Relaxed structures from a DFT study of Al at the Σ13 (320)[001] symmetric tilt grain boundary in fcc Cu

They can include metastable forms and reference structures, such as a clean host or a free molecule. Learned potentials proposed many of the starting structures, and made any amorphous part.

A bicrystal and its third vector (AlCu149), relaxed in r2SCAN:
150
Lattice="5.3635 6.4461 0 -5.3635 6.4461 0 0 0 25.3856" pbc="T T T"
Cu -1.788 2.511 0
Cu 1.788 2.51 0
Cu -3.575 6.283 0
Cu 0 6.281 0
Cu 3.576 6.281 0
Cu 0 8.957 0
Cu -1.788 4.934 1.137
Cu 1.788 4.934 1.137
Cu 0.001 11.38 1.137
Cu 0 1.014 1.279
Cu -1.788 7.459 1.279
Cu 1.788 7.46 1.278
Cu 0 3.436 1.753
Cu -1.788 9.882 1.753
Cu 1.788 9.882 1.754
Cu -3.576 5.958 2.463
Cu 0 5.958 2.462
Cu 3.577 5.958 2.462
Cu -3.576 8.452 2.736
Cu 0 8.452 2.736
Cu 3.575 8.452 2.736
Cu -1.787 4.431 3.452
Cu 1.788 4.432 3.453
Cu 0 10.877 3.452
Cu 0.001 0.512 3.838
Cu -1.788 6.958 3.838
Cu 1.788 6.959 3.837
Cu 0 2.962 4.31
Cu -1.789 9.408 4.31
Cu 1.788 9.408 4.31
Cu -3.575 5.443 4.905
Cu 0 5.444 4.905
Cu 3.577 5.444 4.905
Cu -3.576 7.937 5.293
Cu -0.001 7.937 5.291
Cu 3.576 7.938 5.291
Cu -1.787 3.949 5.882
Cu 1.788 3.948 5.883
Cu 0 10.395 5.882
Cu -1.788 6.435 6.341
Cu 1.788 6.437 6.341
Cu 0.001 12.881 6.341
Cu 0 2.477 6.801
Cu -1.788 8.923 6.801
Cu 1.788 8.923 6.798
Cu -3.575 4.933 7.392
Cu 0.003 4.936 7.389
Cu 3.573 4.935 7.389
Cu -3.576 7.426 7.778
Cu -0.003 7.428 7.777
Cu 3.577 7.427 7.777
Cu -1.785 3.465 8.369
Cu 1.788 3.462 8.375
Cu -0.001 9.911 8.369
Cu -1.787 5.912 8.846
Cu 1.788 5.914 8.847
Cu -0.001 12.358 8.847
Cu 0.001 1.993 9.233
Cu -1.788 8.44 9.233
Cu 1.788 8.437 9.224
Cu -3.575 4.421 9.945
Cu 0.005 4.423 9.943
Cu 3.571 4.424 9.943
Cu -3.575 6.92 10.222
Cu 0.001 6.915 10.224
Cu 3.575 6.915 10.224
Cu -1.777 2.99 10.916
Cu 1.788 2.994 10.94
Cu -0.011 9.436 10.916
Cu -1.777 5.419 11.408
Cu 1.788 5.418 11.411
Cu -0.01 11.865 11.409
Cu 0 1.494 11.554
Cu -1.788 7.941 11.555
Cu 1.787 7.95 11.551
Cu 0.003 3.917 12.694
Cu -3.575 6.605 12.694
Cu 0.005 6.602 12.693
Cu 3.571 6.603 12.693
Cu -1.792 10.364 12.693
Al 1.788 10.376 12.694
Cu 0.001 1.495 13.833
Cu -1.787 7.94 13.833
Cu 1.788 7.951 13.836
Cu -1.777 5.419 13.979
Cu 1.788 5.418 13.975
Cu -0.011 11.865 13.979
Cu 1.789 2.994 14.448
Cu -1.777 2.99 14.472
Cu -0.011 9.436 14.472
Cu -3.575 6.919 15.165
Cu 0.001 6.915 15.163
Cu 3.575 6.915 15.162
Cu -3.575 4.421 15.442
Cu 0.005 4.423 15.443
Cu 3.57 4.424 15.444
Cu 0.002 1.993 16.153
Cu -1.788 8.438 16.154
Cu 1.788 8.436 16.164
Cu -1.787 5.911 16.54
Cu 1.788 5.913 16.54
Cu -0.001 12.358 16.54
Cu -1.786 3.465 17.017
Cu 1.788 3.461 17.012
Cu -0.002 9.911 17.017
Cu -3.575 7.425 17.608
Cu -0.002 7.427 17.61
Cu 3.578 7.427 17.61
Cu -3.576 4.933 17.994
Cu 0.002 4.935 17.997
Cu 3.573 4.935 17.998
Cu 0.001 2.476 18.585
Cu -1.788 8.923 18.585
Cu 1.788 8.923 18.588
Cu -1.788 6.434 19.045
Cu 1.788 6.437 19.046
Cu 0.001 12.881 19.045
Cu -1.787 3.949 19.504
Cu 1.788 3.948 19.503
Cu -0.001 10.395 19.504
Cu -3.575 7.937 20.093
Cu 0 7.938 20.096
Cu 3.577 7.938 20.095
Cu -3.576 5.443 20.48
Cu 0 5.444 20.48
Cu 3.576 5.444 20.481
Cu 0.001 2.962 21.076
Cu -1.788 9.408 21.076
Cu 1.788 9.409 21.076
Cu 0 0.512 21.548
Cu -1.788 6.958 21.548
Cu 1.788 6.959 21.549
Cu -1.788 4.431 21.933
Cu 1.788 4.433 21.933
Cu 0 10.878 21.934
Cu -3.575 8.452 22.649
Cu 0.001 8.452 22.65
Cu 3.576 8.452 22.65
Cu -3.575 5.959 22.923
Cu 0 5.958 22.923
Cu 3.576 5.959 22.924
Cu 0 3.436 23.632
Cu -1.788 9.882 23.632
Cu 1.788 9.882 23.632
Cu 0 1.014 24.106
Cu -1.788 7.459 24.106
Cu 1.788 7.46 24.107
Cu -1.788 4.934 24.248
Cu 1.788 4.934 24.248
Cu 0.001 11.38 24.248

A bicrystal and its third vector (AlCu49), relaxed in r2SCAN:
50
Lattice="3.5757 0 0 1.7878 6.4461 0.0001 -0.0002 0.0004 25.472" pbc="T T T"
Cu 1.788 2.51 0.001
Cu 3.576 6.28 0.001
Cu 1.788 4.933 1.138
Cu 3.576 1.011 1.281
Cu 3.576 3.434 1.758
Cu 3.576 5.956 2.466
Cu 1.788 2.004 2.742
Cu 1.788 4.43 3.455
Cu 3.576 0.511 3.845
Cu 3.576 2.962 4.318
Cu 3.576 5.443 4.912
Cu 1.788 1.493 5.302
Cu 1.788 3.95 5.888
Cu 1.788 6.437 6.351
Cu 3.576 2.48 6.815
Cu 3.576 4.939 7.399
Cu 1.788 0.981 7.792
Cu 1.788 3.471 8.38
Cu 1.788 5.917 8.865
Cu 3.576 1.995 9.245
Cu 3.576 4.44 9.96
Cu 1.788 0.49 10.248
Cu 1.788 3.01 10.918
Cu 1.788 5.451 11.441
Cu 3.576 1.532 11.59
Cu 1.788 0.198 12.737
Al 3.576 3.951 12.736
Cu 3.576 1.532 13.883
Cu 1.788 5.451 14.033
Cu 1.788 3.01 14.555
Cu 1.788 0.49 15.226
Cu 3.576 4.44 15.513
Cu 3.576 1.996 16.228
Cu 1.788 5.918 16.608
Cu 1.788 3.472 17.093
Cu 1.788 0.982 17.681
Cu 3.576 4.94 18.074
Cu 3.575 2.48 18.658
Cu 1.788 6.437 19.122
Cu 1.788 3.951 19.585
Cu 1.788 1.494 20.171
Cu 3.575 5.444 20.561
Cu 3.575 2.963 21.154
Cu 3.575 0.512 21.629
Cu 1.787 4.431 22.018
Cu 1.787 2.005 22.731
Cu 3.575 5.957 23.007
Cu 3.575 3.435 23.715
Cu 3.575 1.013 24.192
Cu 1.787 4.934 24.335
